Relaxed crystal structures

Co12Pt17 (I-43m), relaxed in r2SCAN:
{"group": "I-43m", "cell": {"a": 9.268}, "sites": [["Co", "24g", 0.0891, 0.0891, 0.2731], ["Pt", "2a", 0, 0, 0], ["Pt", "8c", 0.331, 0.331, 0.331], ["Pt", "24g", 0.1467, 0.1467, 0.5363]]}

CaCo2Pt2 (I4/mmm), relaxed in r2SCAN:
{"group": "I4/mmm", "cell": {"a": 3.857, "c": 11.674}, "sites": [["Ca", "2a", 0, 0, 0], ["Co", "4d", 0, 0.5, 0.25], ["Pt", "4e", 0, 0, 0.3893]]}

Co2Pt2N (I4/mmm), relaxed in r2SCAN:
{"group": "I4/mmm", "cell": {"a": 3.781, "c": 8.34}, "sites": [["N", "2a", 0, 0, 0], ["Co", "4c", 0, 0.5, 0], ["Pt", "4e", 0, 0, 0.2697]]}

CoPtH (P4/mmm), relaxed in r2SCAN:
{"group": "P4/mmm", "cell": {"a": 2.809, "c": 3.734}, "sites": [["Co", "1a", 0, 0, 0], ["Pt", "1d", 0.5, 0.5, 0.5], ["H", "1c", 0.5, 0.5, 0]]}

MgCoPt2 (I4/mmm), relaxed in r2SCAN:
{"group": "I4/mmm", "cell": {"a": 3.992, "c": 7.251}, "sites": [["Mg", "2a", 0, 0, 0], ["Co", "2b", 0, 0, 0.5], ["Pt", "4d", 0, 0.5, 0.25]]}

LaCo3Pt2 (P6/mmm), relaxed in r2SCAN:
{"group": "P6/mmm", "cell": {"a": 5.23, "c": 4.25}, "sites": [["La", "1a", 0, 0, 0], ["Pt", "2c", "1/3", "2/3", 0], ["Co", "3g", 0.5, 0, 0.5]]}

CoPtN (P4/mmm), relaxed in r2SCAN:
{"group": "P4/mmm", "cell": {"a": 2.812, "c": 4.152}, "sites": [["Co", "1a", 0, 0, 0], ["Pt", "1d", 0.5, 0.5, 0.5], ["N", "1c", 0.5, 0.5, 0]]}

CoPt2O (C2/m), relaxed in r2SCAN:
{"group": "C2/m", "cell": {"a": 17.087, "b": 2.779, "c": 4.573, "beta": 104.56}, "sites": [["Co", "4i", 0.2095, 0, 0.2102], ["Pt", "4i", 0.0778, 0, 0.5706], ["Pt", "4i", 0.4197, 0, 0.9283], ["O", "4i", 0.2141, 0, 0.7103]]}

Pt2ZnO (Cmcm), no spin, relaxed in r2SCAN:
{"group": "Cmcm", "cell": {"a": 2.875, "b": 15.804, "c": 4.628}, "sites": [["Zn", "4c", 0, 0.2957, 0.25], ["O", "4c", 0, 0.7118, 0.25], ["Pt", "4c", 0, 0.9328, 0.25], ["Pt", "4c", 0, 0.581, 0.25]]}

CoPtP (Pnma), relaxed in r2SCAN:
{"group": "Pnma", "cell": {"a": 6.742, "b": 3.537, "c": 6.415}, "sites": [["Co", "4c", 0.8761, 0.25, 0.0886], ["Pt", "4c", 0.9211, 0.25, 0.6527], ["P", "4c", 0.204, 0.25, 0.1247]]}

CoPtP (P4/nmm), relaxed in r2SCAN:
{"group": "P4/nmm", "origin": 2, "cell": {"a": 3.622, "c": 5.734}, "sites": [["Co", "2a", 0.75, 0.25, 0], ["Pt", "2c", 0.25, 0.25, 0.3867], ["P", "2c", 0.25, 0.25, 0.7826]]}

CoNiPt (Imm2), relaxed in r2SCAN:
{"group": "Imm2", "cell": {"a": 2.632, "b": 3.611, "c": 7.828}, "sites": [["Pt", "2a", 0, 0, 0], ["Co", "2a", 0, 0, 0.3282], ["Ni", "2a", 0, 0, 0.6723]]}

CoPtP (Pmn21), relaxed in r2SCAN:
{"group": "Pmn2_1", "cell": {"a": 3.484, "b": 5.702, "c": 3.914}, "sites": [["Co", "2a", 0, -0.0311, 0.5], ["Pt", "2a", 0, 0.4013, 0.1911], ["P", "2a", 0, 0.7909, 0.0141]]}
